Relaxed surfaces of CsS3Se3 (P-1)

Miller indices refer to the conventional cell with roughly a = 6.1 Å, b = 5.4 Å, c = 29.0 Å, alpha = 104.0°, beta = 96.5°, gamma = 69.8°. A slab's termination, or an adsorbate's site, needn't be the most stable one. Unless it was free, the lattice is the bulk crystal's, which may come from another functional.

A (210) slab (16 Cs, 48 S and 48 Se atoms), relaxed in r2SCAN+rVV10:
112
Lattice="10.4424 0 0 -5.3001 28.4362 0 0 0 28.896" pbc="T T F"
Se 6.069 13.843 8.206
Se -2.223 28.13 8.307
S 2.544 23.569 8.604
S -0.448 9.072 9.17
S 0.118 11.027 9.325
Se 5.462 15.835 9.328
Se 2.634 1.689 9.444
S 1.67 21.881 9.411
S 1.171 7.833 9.478
Cs 3.568 10.667 9.719
Se -2.853 16.689 9.844
Se 4.81 2.468 9.859
Se 6.74 12.446 9.984
S 2.423 25.073 9.954
Se -1.598 26.718 10.094
Cs 7.978 4.336 10.326
Cs 0.326 18.71 10.414
Se -1.506 13.201 10.463
Cs 5.579 23.784 10.531
Se 0.642 27.364 10.479
S 3.792 18.175 10.687
S 4.378 20.122 10.683
S 0.834 4.228 10.84
Se 1.713 13.754 11.039
S 2.759 21.331 11.112
Se 3.981 27.86 11.143
S -1.453 23.021 11.219
S 1.531 7.428 11.495
Se 5.545 1.065 11.611
Se -2.091 15.291 11.583
S -2.383 21.291 11.91
S 0.331 5.797 12.031
S 5.359 8.358 12.148
S 7.118 7.29 12.263
Se 1.224 15.701 12.295
Se 8.963 1.393 12.386
S 5.787 10.34 12.405
Cs -1.069 10.101 12.544
S -2.001 24.524 12.471
Se 1.943 12.144 12.786
Se 0.724 1.987 13.011
Cs 3.515 4.275 12.999
Se 4.377 26.34 12.951
Se 3.348 16.309 13.143
Cs 6.269 18.385 13.241
Cs 1.36 23.903 13.162
Se -3.841 26.904 13.515
Se 4.089 12.716 13.605
S -0.601 17.861 13.639
S 6.859 3.737 13.652
S 0.003 19.804 13.793
S -1.69 20.98 13.852
Se 7.448 13.292 14.023
S 4.695 22.622 14.072
Se -0.501 27.521 14.104
S 7.573 6.924 14.269
S 3.491 21.026 14.626
Se 1.122 0.43 14.792
S 6.369 5.329 14.824
Se 3.616 14.659 14.873
S 2.311 6.971 15.044
S 0.618 8.147 15.103
S 4.205 24.214 15.244
S 1.222 10.09 15.257
Se 6.975 15.234 15.291
Se 4.462 1.047 15.381
Cs -0.738 4.048 15.734
Cs 4.795 9.566 15.655
Se 7.715 11.642 15.753
Se 6.687 1.611 15.945
Cs -2.893 23.675 15.897
Se -0.103 25.964 15.885
Se -1.321 15.807 16.11
S 2.622 3.426 16.425
Cs 1.69 17.85 16.352
S 5.277 17.611 16.491
Se 2.101 26.558 16.51
Se -0.602 12.25 16.601
S 3.946 20.661 16.633
S 5.705 19.593 16.748
S 0.291 22.154 16.865
S 3.005 6.66 16.986
Se 2.713 12.66 17.313
Se -4.924 26.886 17.285
S -0.91 20.523 17.401
S 2.074 4.93 17.677
Se 7.083 0.091 17.753
S 8.305 6.62 17.784
Se -1.091 14.197 17.857
S -0.213 23.723 18.056
S 6.686 7.829 18.213
S 7.272 9.776 18.209
Se -0.021 0.587 18.417
Cs 5.485 4.167 18.365
Se 2.128 14.749 18.433
Cs 0.296 9.241 18.482
Cs 3.086 23.615 18.57
Se 2.22 1.233 18.802
S 8.641 2.878 18.942
Se 4.324 15.505 18.912
Se -4.188 25.483 19.037
Se 3.475 11.262 19.052
Cs -2.947 17.284 19.177
S -0.55 20.118 19.417
S -1.048 6.07 19.485
Se -2.013 26.262 19.452
Se 5.602 12.116 19.567
S 0.504 16.924 19.571
S 1.07 18.879 19.726
S 8.52 4.382 20.292
Se -2.456 28.257 20.589
Se 4.995 14.108 20.69

A (-111) slab (16 Cs, 48 S and 48 Se atoms), relaxed in r2SCAN+rVV10 with the first 56 atoms held:
112
Lattice="9.4428 0 0 -0.9383 28.8211 0 0 0 32.0093" pbc="T T F"
Cs 7.924 9.217 12.97
S 1.086 2.988 13.122
S 4.762 7.46 13.192
S 4.452 9.477 13.216
Cs 6.745 3.316 13.282
S 0.996 6.293 13.302
S 3.21 20.545 13.333
S 2.199 4.619 13.627
Se 7.914 26.332 13.576
Se 2.211 26.906 13.746
Se 1.742 11.137 13.939
Se 0.769 15.426 13.863
Se -0.638 28.478 14.056
Se 4.041 0.23 14.226
S 0.312 21.943 14.174
S 8.744 6.018 14.469
S 1.515 20.27 14.5
Cs 5.209 23.246 14.519
S 7.502 17.085 14.586
S 7.192 19.103 14.609
S 1.426 23.574 14.68
Cs 4.03 17.345 14.832
Se 5.776 11.584 15.109
Se 0.054 12.142 15.291
Se 7.965 0.571 15.36
Se 8.287 25.239 15.639
Se 6.755 13.668 15.709
Se 1.033 14.225 15.891
Cs 2.779 8.465 16.168
S 5.384 2.235 16.32
S 9.06 6.707 16.39
S 8.75 8.724 16.414
Cs 1.6 2.564 16.48
S 5.294 5.54 16.5
S 7.508 19.792 16.531
S 6.497 3.866 16.825
Se 2.768 25.579 16.774
Se 6.509 26.153 16.944
Se 6.04 10.384 17.137
Se 5.067 14.673 17.061
Se 3.66 27.725 17.254
S 4.61 21.191 17.372
Se 7.4 28.299 17.423
S 3.599 5.265 17.667
S 5.813 19.517 17.698
Cs 0.064 22.493 17.717
S 2.357 16.333 17.784
S 2.047 18.35 17.807
S 5.723 22.822 17.878
Cs 8.327 16.592 18.03
Se 0.631 10.832 18.307
Se 4.352 11.389 18.489
Se 1.882 28.639 18.558
Se 3.141 24.486 18.837
Se 1.609 12.915 18.906
Se 5.33 13.473 19.089
S 8.298 18.732 8.458
Se 6.899 13.251 8.753
Cs 5.064 19.544 8.801
S 8.417 20.722 8.851
Se 7.739 15.369 9.27
S 6.127 3.494 9.84
S 5.997 6.847 10.042
Cs 2.535 4.038 10.139
S 7.154 5.165 10.374
Se 3.799 27.133 10.438
Se 5.96 16.291 10.586
Se 5.464 0.526 10.827
Se 7.05 12.073 10.757
S 8.514 21.153 10.855
S 5.551 22.719 10.886
S 4.342 6.763 11.299
S 3.267 17.819 11.336
S 2.842 19.809 11.433
Cs 0.71 24.28 11.384
S 6.473 24.454 11.408
Cs -0.162 17.892 11.639
S 6.561 21.155 11.754
Se 1.456 12.334 11.945
Se 5.252 12.953 11.998
Se 3.675 1.347 12.183
Se 2.401 14.42 12.426
Se 4.073 25.995 12.467
Se 6.165 15.07 12.613
S 0.286 4.641 19.288
Cs 6.971 7.917 19.354
S 0.354 1.331 19.627
Cs 6.144 1.606 19.623
S 3.972 5.998 19.564
S 3.548 7.989 19.658
S 2.5 19.066 19.684
S 1.285 3.065 20.147
Se 7.145 24.662 20.124
S 7.786 4.694 20.195
Se -0.119 13.845 20.221
Se 1.429 25.393 20.232
Se 0.832 9.586 20.33
S -0.372 20.517 20.548
Se 7.83 26.882 20.622
Se 2.242 27.562 20.608
Cs 4.316 21.889 20.936
S 0.853 18.917 20.951
S 0.588 22.231 21.122
Se 8.534 10.54 21.658
Se 5.951 27.547 21.876
Se 7.671 23.541 22.146
S 7.881 5.184 22.189
Cs 1.805 6.294 22.23
Se 0.014 12.619 22.194
S 8.04 7.184 22.52
Se 5.773 24.298 23.515
Se 6.325 26.521 23.934

A (1-14) slab (16 Cs, 48 S and 48 Se atoms), relaxed in r2SCAN+rVV10 with the first 54 atoms held:
112
Lattice="9.4428 0 0 1.6639 29.7241 0 0 0 31.5768" pbc="T T F"
S 4.959 23.866 12.769
Cs 1.487 24.217 12.837
S 8.833 9.023 12.917
Cs 5.05 9.386 12.876
Se 2.657 18.992 12.922
Se 6.599 4.139 12.98
Se 1.972 7.104 13.003
S 4.965 27.194 12.953
Se 2.859 3.565 13.145
Se 8.379 18.424 13.068
Se 7.669 22.078 13.053
S 7.364 13.916 13.672
S 3.27 27.589 14.084
S 3.599 12.991 14.392
S 8.947 26.665 14.804
Se 2.345 7.292 15.331
Se 8.642 18.503 15.423
Se 7.932 22.157 15.408
Se 3.232 3.753 15.473
Se 8.048 6.717 15.496
S 1.904 13.387 15.523
Cs 0.155 1.47 15.6
S 5.814 1.834 15.559
S 4.801 11.756 15.566
Cs 5.381 16.364 15.639
Se 4.212 21.588 15.554
S 1.909 16.715 15.707
S 9.257 24.951 15.87
Cs 5.785 25.303 15.937
S 4.701 0.187 16.01
S 3.688 10.109 16.017
Cs 9.347 10.472 15.976
Se 6.954 20.078 16.023
Se 1.454 5.225 16.081
Se 6.27 8.19 16.104
S 9.262 28.279 16.054
Se 7.157 4.65 16.246
Se 3.234 19.51 16.169
Se 2.524 23.163 16.153
S 2.219 15.002 16.772
S 7.567 28.675 17.185
S 7.896 14.077 17.492
S 3.801 27.75 17.905
Se 6.643 8.378 18.431
Se 3.497 19.589 18.524
Se 2.787 23.242 18.508
Se 7.53 4.838 18.574
Se 2.903 7.803 18.597
S 6.201 14.473 18.624
Cs 4.452 2.556 18.701
S 0.669 2.919 18.66
Cs 9.679 17.45 18.74
Se 8.509 22.674 18.655
S 6.207 17.801 18.808
S 4.21 10.712 8.321
Se 8.818 4.532 9.254
S 5.492 9.541 9.429
S 2.621 11.282 9.549
Cs 6.15 14.029 9.483
S 2.842 14.629 9.657
Se 5.504 19.437 9.655
Se 6.972 6.01 9.837
Cs 0.842 8.182 9.845
S 4.56 7.775 9.869
Se 3.752 20.945 9.996
Se 8.154 2.475 10.109
Se 4.427 17.377 10.09
S 3.114 12.916 10.721
S 8.719 11.899 11.301
S 4.715 25.576 11.693
Se 7.426 6.203 12.151
Se 3.714 5.622 12.326
Se 3.709 21.08 12.348
Cs 5.064 0.595 12.436
S 1.444 0.749 12.447
Se 8.443 2.675 12.426
Se 4.36 17.391 12.444
Se 9.351 20.489 12.448
S 9.943 10.665 12.456
S 7.043 12.272 12.466
Cs 1.058 15.316 12.521
S 7.013 15.592 12.566
S 2.054 28.79 12.896
S 9.111 12.876 18.68
S 4.153 26.074 19.011
S 9.001 1.277 19.12
S 8.058 11.194 19.129
Cs 4.438 11.347 19.14
Se 1.815 21.177 19.128
Se 6.806 24.275 19.133
Cs 10.108 26.35 19.056
S 4.123 29.394 19.11
Se 1.059 9.267 19.151
Se 7.457 20.587 19.229
Se 5.788 6.321 19.251
Se 2.076 5.739 19.425
S 6.451 16.091 19.884
S 0.783 0.043 20.276
S 8.052 28.75 20.856
Se 1.348 9.468 21.468
Se 6.739 24.289 21.487
Se 7.414 20.722 21.58
Cs 8.66 3.761 21.732
S 4.943 4.168 21.708
Se 2.53 5.932 21.74
Se 5.662 22.229 21.921
S 8.324 27.038 21.92
S 6.882 0.66 22.028
S 4.01 2.402 22.148
Cs 5.016 27.637 22.094
Se 0.684 7.41 22.323
S 5.292 1.23 23.256

A (1-11) slab (16 Cs, 48 S and 48 Se atoms), relaxed in r2SCAN+rVV10 with the first 55 atoms held:
112
Lattice="9.4428 0 0 -1.786 28.0542 0 0 0 31.8809" pbc="T T F"
Se 7.965 1.983 13.146
S 5.294 7.08 13.123
S 2.362 20.96 13.189
S 5.384 3.822 13.701
Se 0.631 12.644 13.676
Se 4.352 13.229 13.726
S -0.535 22.514 13.689
Cs 4.361 23.861 13.728
Cs 1.6 4.178 13.782
S 6.497 5.525 13.821
Se 1.609 14.809 13.785
Se 5.33 15.394 13.835
S 0.578 24.217 13.81
S 3.599 7.078 14.321
S 0.667 20.958 14.388
Se 7.439 26.056 14.365
S 6.344 19.847 14.761
Se -0.078 16.097 14.872
S 6.655 17.877 15.198
Se 4.598 0.791 15.37
Se 8.338 1.388 15.404
Cs 7.077 9.848 15.418
Cs 3.182 18.186 15.378
Se 1.921 26.647 15.392
Se 5.661 27.244 15.426
S 3.605 10.157 15.598
Se 0.894 11.938 15.924
S 3.915 8.187 16.035
Se 2.82 1.979 16.431
S 0.149 7.076 16.408
S 6.66 20.956 16.475
S 0.238 3.818 16.986
Se 4.929 12.641 16.961
Se -0.793 13.225 17.011
S 3.762 22.51 16.975
Cs -0.784 23.857 17.014
Cs 5.898 4.174 17.068
S 1.352 5.521 17.107
Se 5.907 14.805 17.07
Se 0.185 15.39 17.12
S 4.875 24.213 17.095
S 7.897 7.074 17.607
Se 2.294 26.052 17.65
S 4.965 20.954 17.673
S 1.199 19.843 18.046
Se 4.219 16.093 18.158
S 1.509 17.874 18.483
Se 8.895 0.787 18.655
Se 3.193 1.384 18.69
Cs 1.932 9.844 18.704
Cs 7.48 18.182 18.663
Se 6.218 26.643 18.677
Se 0.516 27.24 18.712
S 7.902 10.153 18.884
Se 5.192 11.934 19.209
Se 5.327 0.811 8.665
S 7.569 20.051 8.773
Se 2.923 26.629 8.815
S 7.457 18.025 8.892
Cs 4.227 18.891 9.028
Se 3.486 1.998 9.739
S 0.784 6.902 9.899
S 4.707 22.509 10.287
S 1.103 3.627 10.408
Cs -0.161 24.187 10.449
S 5.628 24.32 10.401
Cs 6.804 4.009 10.514
Se 6.065 12.671 10.51
S 2.056 5.429 10.571
Se 6.938 14.833 10.575
S 7.671 20.974 10.605
Se 3.292 26.061 11.061
S 8.629 7.017 11.231
S 2.01 19.809 11.505
S 5.725 21.192 11.491
Se 5.17 16.095 11.568
S 2.438 17.852 11.874
Se 0.265 0.813 12.022
Se 3.988 1.432 11.981
Cs 2.737 9.899 12.145
Se 7.023 26.682 12.135
Se 1.435 27.255 12.104
Cs -0.988 18.006 12.163
S 8.765 10.164 12.351
Se 6.121 11.934 12.733
S -0.354 8.217 12.851
S 8.236 8.186 19.311
S 4.335 6.979 19.592
Se 7.055 2 19.662
S 1.587 20.977 19.723
Se -0.143 12.485 20.231
S -1.314 22.582 20.194
S 4.589 3.756 20.318
Cs 3.397 23.973 20.276
Cs 0.969 3.899 20.351
Se 3.547 13.236 20.362
Se 4.488 15.376 20.373
S -0.377 24.391 20.373
S 5.523 5.554 20.485
Se 0.712 14.701 20.465
S 2.546 7.125 20.717
Se 6.65 26.015 20.927
S -0.088 21.117 20.958
Se 8.238 15.745 21.366
Cs 6.102 9.528 21.838
Se 7.292 1.371 21.907
S 2.743 10.258 22.024
Se 4.8 27.213 21.974
S 2.779 8.267 22.426
Se 0.025 11.674 22.457
Se 7.49 12.756 23.353
Se 8.195 14.97 23.56

A (21-4) slab (16 Cs, 48 S and 48 Se atoms), relaxed in r2SCAN+rVV10 with the first 36 atoms held:
112
Lattice="10.4424 0 0 -2.4981 28.9728 0 0 0 29.8788" pbc="T T F"
Se 6.707 2.571 12.624
S 6.623 18.972 12.558
Se 0.111 17.17 12.706
S 2.038 6.342 13.059
S 7.307 24.115 13.943
Se 9.235 13.287 14.296
S 0.898 22.593 14.263
S 2.723 11.486 14.444
Se 2.638 27.886 14.378
S 6.827 26.017 14.497
Se 1.002 14.092 14.599
Se 4.893 28.558 14.612
Cs 5.092 5.37 14.685
S 9.018 8.364 14.672
S 2.619 21.584 14.8
Se 7.121 1.926 14.885
Cs 6.266 11.278 14.876
Se 0.578 16.41 14.918
Se 0.202 0.3 14.994
Se 4.246 14.789 14.961
Cs -1.441 19.922 15.003
S 2.206 9.616 15.079
S 6.249 22.836 15.207
Cs -0.268 25.829 15.193
Se -0.069 2.641 15.267
Se 3.823 17.107 15.28
S 8.44 5.182 15.382
S 2.102 19.714 15.434
Se 2.186 3.313 15.501
S 3.926 8.607 15.616
Se 6.032 17.913 15.583
S 7.96 7.084 15.936
S 2.786 24.857 16.82
Se 4.714 14.029 17.173
S 8.644 12.228 17.321
Se -1.882 28.629 17.255
S 5.269 23.204 8.564
S 1.6 10.13 8.775
Cs 4.991 10.124 9.069
S 1.233 8.205 9.321
S 4.953 25.082 9.251
Se 6.486 27.846 9.31
Se 9.03 1.243 9.44
Se 2.645 13.23 9.379
Se 2.484 15.558 9.636
Se 0.837 1.856 9.665
Se 4.685 16.341 9.777
S 2.921 7.201 9.93
S 4.472 21.823 9.877
Cs 8.204 24.072 10.2
S 1.199 23.487 11.069
Se 7.032 27.29 11.55
S 7.28 10.766 11.556
Se 3.35 12.543 11.555
Se 5.596 13.325 11.718
S 5.472 21.972 11.714
S 0.668 25.325 11.731
Se -1.118 27.853 11.665
Se 1.272 1.261 11.904
Cs 9.657 4.544 11.907
Cs 0.389 10.478 11.944
S 7.167 20.805 11.869
S 3.327 7.547 11.966
Se 5.242 15.685 11.969
Se 8.83 14.013 12.05
Cs 3.182 19.203 12.125
Se 2.274 28.466 12.06
Se 4.503 1.824 12.248
S 6.73 8.902 12.193
Se 8.38 16.335 12.291
S 0.294 22.091 12.343
S 2.469 4.385 12.668
S 8.438 7.875 12.736
Cs 3.983 24.911 12.691
S 6.829 23.324 17.143
Cs 0.842 6.288 17.188
S 2.355 26.814 17.211
S 4.531 9.109 17.536
Se 2.819 0.402 17.631
Se 6.887 14.864 17.588
S -1.905 22.298 17.685
Se 2.55 2.733 17.819
Cs 1.643 11.996 17.754
Se 6.437 17.187 17.828
Se -0.418 15.514 17.91
Cs 4.436 20.722 17.935
S 1.498 23.653 17.912
Se 6.051 0.966 17.975
S 8.1 10.395 18.01
Cs 5.61 26.656 17.972
S 4.157 5.875 18.148
Se 5.943 3.346 18.214
S -0.648 9.228 18.165
Se -0.771 17.875 18.161
Se 8.235 3.909 18.329
Se 1.474 18.656 18.324
S 7.987 20.434 18.323
S 3.626 7.713 18.81
Cs 7.063 7.127 19.678
S 1.904 23.998 19.949
S 0.353 9.377 20.001
Se 0.139 14.858 20.102
Se 6.486 0.371 20.214
Se 2.34 15.641 20.243
Se 8.735 0.984 20.439
Se 2.179 17.97 20.5
Se 8.781 3.353 20.569
S -0.129 6.117 20.628
S 3.591 22.995 20.558
Cs -0.167 21.075 20.81
S 3.225 21.069 21.103
S -0.444 7.995 21.315

A (-111) slab (16 Cs, 48 S and 48 Se atoms), relaxed in r2SCAN+rVV10 with the first 52 atoms held:
112
Lattice="9.4428 0 0 -0.9383 28.8211 0 0 0 31.9408" pbc="T T F"
Cs -0.268 18.098 13.098
Se 1.479 12.337 13.375
Se 3.668 1.324 13.627
Se 5.2 12.895 13.557
Se 3.989 25.991 13.906
Se 2.457 14.42 13.975
Se 6.178 14.978 14.157
Cs 7.924 9.217 14.434
S 1.086 2.988 14.586
Cs 6.745 3.316 14.747
S 4.762 7.46 14.657
S 4.452 9.477 14.68
S 0.996 6.293 14.766
S 3.21 20.545 14.797
Se 7.914 26.332 15.04
S 2.199 4.619 15.092
Se 2.211 26.906 15.21
Se 0.769 15.426 15.327
Se 1.742 11.137 15.403
Se -0.638 28.478 15.52
S 0.312 21.943 15.639
Se 4.041 0.23 15.69
S 8.744 6.018 15.933
S 1.515 20.27 15.964
Cs 5.209 23.246 15.983
S 7.502 17.085 16.05
S 7.192 19.103 16.074
S 1.426 23.574 16.144
Cs 4.03 17.345 16.296
Se 5.776 11.584 16.573
Se 7.965 0.571 16.825
Se 0.054 12.142 16.755
Se 8.287 25.239 17.103
Se 6.755 13.668 17.173
Se 1.033 14.225 17.355
Cs 2.779 8.465 17.632
S 5.384 2.235 17.784
Cs 1.6 2.564 17.945
S 9.06 6.707 17.854
S 8.75 8.724 17.878
S 5.294 5.54 17.964
S 7.508 19.792 17.995
Se 2.768 25.579 18.238
S 6.497 3.866 18.29
Se 6.509 26.153 18.408
Se 5.067 14.673 18.525
Se 6.04 10.384 18.601
Se 3.66 27.725 18.718
S 4.61 21.191 18.836
Se 7.4 28.299 18.888
S 3.599 5.265 19.131
Cs 0.064 22.493 19.181
S 1.844 4.313 8.072
Cs 7.71 4.829 8.376
S 1.556 7.623 8.448
Se -0.531 28.028 8.54
S 2.827 6.002 8.635
Se 1.124 1.428 8.987
S 0.033 7.411 9.849
S 8.17 18.591 9.837
S 8.235 20.614 9.997
Cs 4.941 19.409 10.202
Se 6.939 13.099 10.313
Se 8.772 2.114 10.412
Se -0.185 26.916 10.55
Se 7.794 15.194 10.873
S 6.162 3.681 11.295
Cs 3.601 10.051 11.258
Cs 2.377 4.09 11.514
S 0.185 10.261 11.55
S 6.098 7.002 11.56
S 0.543 8.261 11.663
S 7.253 5.299 11.88
S 8.449 21.24 11.947
Se 3.616 27.07 11.857
Se 7.454 27.624 11.883
Se 6.007 16.176 12.113
Se 5.379 0.409 12.236
Se 6.982 11.87 12.309
Se 9.199 0.978 12.439
S 5.483 22.764 12.352
S 4.399 6.784 12.741
S 3.181 17.828 12.803
S 6.455 24.486 12.839
S 2.839 19.834 12.892
Cs 0.679 24.205 12.866
S 6.617 21.185 13.03
S 2.006 18.265 19.104
S 2.353 16.26 19.197
S 5.81 19.52 19.162
S 5.675 22.836 19.406
Cs 8.381 16.574 19.491
Se 0.715 10.676 19.771
Se 4.403 11.394 20.025
Se 1.85 28.56 19.976
Se 3.101 24.459 20.295
Se 1.558 12.797 20.461
Se 5.345 13.476 20.521
Cs 7.032 7.563 20.71
S 2.451 19.086 20.948
S 3.802 6.076 21.034
S 3.653 8.101 20.984
Se -0.327 13.59 21.639
Se 1.28 25.259 21.623
Se 0.97 9.394 21.755
S -0.36 20.583 22.042
Se 2.049 27.464 22.016
S 0.867 18.934 22.287
Cs 4.195 21.723 22.348
S 0.631 22.269 22.596
Se 8.49 10.24 22.978
Se -0.244 12.366 23.618

A (1-13) slab (16 Cs, 48 S and 48 Se atoms), relaxed in r2SCAN+rVV10 with the first 52 atoms held:
112
Lattice="9.4428 0 0 -2.6336 28.8058 0 0 0 31.563" pbc="T T F"
S 4.536 6.698 12.696
Cs 0.752 7.064 12.694
Cs 6.229 12.958 12.993
Se 0.047 15.108 13.009
S 2.757 13.3 13.098
S 0.352 23.289 13.272
Se -0.663 18.742 13.386
Se 5.059 18.161 13.471
Se 7.802 16.609 13.774
Se 4.081 16.028 13.859
S 3.067 11.482 13.973
S 0.662 21.471 14.147
Se 3.372 19.663 14.236
Cs 6.632 21.813 14.252
S -1.117 28.072 14.549
S -0.699 10.485 14.589
Cs 2.666 27.707 14.551
Se 8.377 1.183 14.67
S 0.667 24.76 14.688
S -2.231 26.386 14.82
Se 7.491 4.718 14.909
Se 3.75 4.128 15.012
Se 6.599 2.582 15.433
Se 2.859 1.993 15.535
S 0.504 9.13 15.624
Se 1.972 5.527 15.775
S 7.049 10.756 15.757
S -0.609 7.444 15.895
Cs 5.05 7.809 15.894
S -1.028 25.031 15.855
Cs 1.084 13.703 16.193
Se 4.344 15.853 16.208
S 7.054 14.045 16.298
S 4.649 24.034 16.472
Se 3.635 19.488 16.586
Se -0.086 18.907 16.67
Se 2.657 17.355 16.974
Se -1.064 16.774 17.058
S 7.364 12.227 17.173
S 4.959 22.216 17.346
Se -1.774 20.408 17.436
Cs 1.487 22.558 17.451
S 5.814 0.012 17.749
S 3.599 11.23 17.789
Cs -2.479 28.452 17.751
Se 3.232 1.929 17.869
S 4.965 25.505 17.887
S 2.067 27.132 18.02
Se 2.345 5.463 18.109
Se 8.048 4.874 18.212
Se 1.454 3.327 18.632
Se 7.157 2.738 18.735
S -0.072 8.875 8.311
Se 4.492 2.636 8.514
Se 3.849 0.496 9.154
Se 2.648 4.043 9.268
S 1.204 7.587 9.287
S 0.258 5.789 9.527
Cs 5.983 6.191 9.547
S 7.782 9.301 9.596
Cs 1.827 12.163 9.849
S 7.931 12.626 10.015
S 5.75 22.525 10.275
Se 0.918 17.524 10.37
Se -0.041 15.385 10.672
S 8.257 10.827 10.91
Se -0.884 18.959 11.038
S 5.802 20.672 11.112
Cs 2.436 21.307 11.12
Cs -1.886 27.26 11.29
S 3.956 27.39 11.271
S 4.411 9.735 11.384
Se 4.176 0.452 11.477
S 3.001 25.608 11.511
Se 3.123 3.993 11.585
Se 8.813 3.393 11.733
S 5.966 24.022 11.684
Se 2.331 1.85 12.196
Se 7.936 1.282 12.358
S 5.629 8.394 12.416
Se 7.081 4.795 12.589
S 2.726 10.008 12.57
S 4.167 24.422 12.725
S 1.813 11.548 18.846
Se 6.209 6.285 18.903
S 4.749 9.933 18.919
S 3.729 8.184 19.107
Cs 0.125 8.334 19.135
S 3.267 25.768 19.05
S 1.848 14.851 19.342
Cs 5.307 14.361 19.366
Se -0.783 16.563 19.408
S -0.644 24.662 19.478
Se -1.533 20.183 19.77
Se 4.208 19.581 20.133
Se 6.949 18.056 20.187
S 1.989 13.039 20.264
Se 3.091 17.463 20.262
Se 2.411 21.132 20.503
S -0.228 22.959 20.507
Cs 5.789 23.21 20.646
S -0.203 26.287 20.683
Cs 4.313 0.469 20.895
S 0.545 0.964 20.892
Se 7.555 2.646 21.073
S 6.391 27.98 21.135
Se 6.411 6.18 21.234
Se 5.687 4.042 21.786
S -1.74 26.676 22.039
Se 2.664 17.28 22.571
Se 0.832 18.726 22.756
Se 1.858 20.819 22.761

A (010) slab (12 Cs, 36 S and 36 Se atoms), relaxed in r2SCAN+rVV10:
84
Lattice="6.1047 0 0 -3.3414 28.7036 0 0 0 31.8655" pbc="T T F"
Cs 0.244 5.162 8.576
Cs -1.493 19.937 9.047
Se -2.287 27.72 9.229
Se -0.757 13.458 9.281
Se 1.77 1.103 10.042
S 3.36 4.324 9.961
S 1.851 7.887 10.003
S 1.505 18.765 10.033
Se 0.031 15.459 10.22
S 3.903 7.624 10.26
Se 5.773 2.177 10.395
S 1.587 20.781 10.394
Se 4.107 16.648 10.599
S -1.448 23.058 11.007
Se 4.462 12.308 11.104
S 4.151 5.77 11.177
Se -3.081 26.677 11.154
Se 2.424 13.511 11.423
Se 0.898 27.752 11.412
S -0.613 24.763 11.716
S 0.948 8.382 11.788
S 0.833 10.402 11.942
Se 4.957 1.104 12.35
S 1.042 21.262 12.307
S -1.08 21.53 12.328
Se 3.22 15.477 12.472
Cs 2.006 3.677 13.151
Cs 0.579 17.962 13.378
Cs 3.883 9.637 13.548
Cs 2.525 24.153 13.68
Se 1.298 12.282 14.284
Se -0.405 26.569 14.367
S 3.666 19.447 14.92
S 5.185 2.992 14.975
S -0.648 6.302 14.995
S 3.613 17.408 14.972
S 3.377 6.376 15.104
Se 0.337 28.651 15.243
Se 2.051 14.26 15.395
Se 1.567 1.031 15.534
Se 0.013 15.444 15.753
S 0.436 21.993 15.899
S -0.07 4.561 15.967
Se 0.354 11.11 16.112
Se -1.201 25.523 16.332
Se 4.42 12.294 16.471
Se 2.793 26.606 16.622
S 3.095 20.177 16.761
S 2.805 7.107 16.946
S 2.858 9.146 16.893
S 1.015 20.252 16.871
S 1.287 23.562 16.89
Se -2.57 28.688 17.499
Se -0.931 14.272 17.581
Cs 3.946 2.401 18.186
Cs 2.588 16.917 18.318
Cs -0.213 8.592 18.488
Cs -1.639 22.877 18.714
Se 3.252 11.077 19.394
S 1.447 5.024 19.538
Se 1.514 25.45 19.516
S 5.429 5.292 19.558
S -0.466 16.152 19.923
S 0.98 1.791 20.149
S -0.581 18.171 20.077
Se 4.048 13.043 20.443
Se 2.232 27.505 20.454
S 2.321 20.784 20.689
Se 0.106 28.581 20.712
Se 2.009 14.246 20.761
S 1.815 3.496 20.858
Se 2.365 9.905 21.267
S 4.884 5.773 21.472
Se 0.698 24.377 21.471
Se 0.336 11.095 21.646
S 2.568 18.93 21.606
S 4.966 7.789 21.833
Se -1.403 25.451 21.824
S -1.485 18.667 21.863
S 3.111 22.23 21.904
Se 1.124 13.096 22.585
Se -0.688 27.538 22.636
Cs 1.859 6.617 22.818
Cs 0.123 21.392 23.289
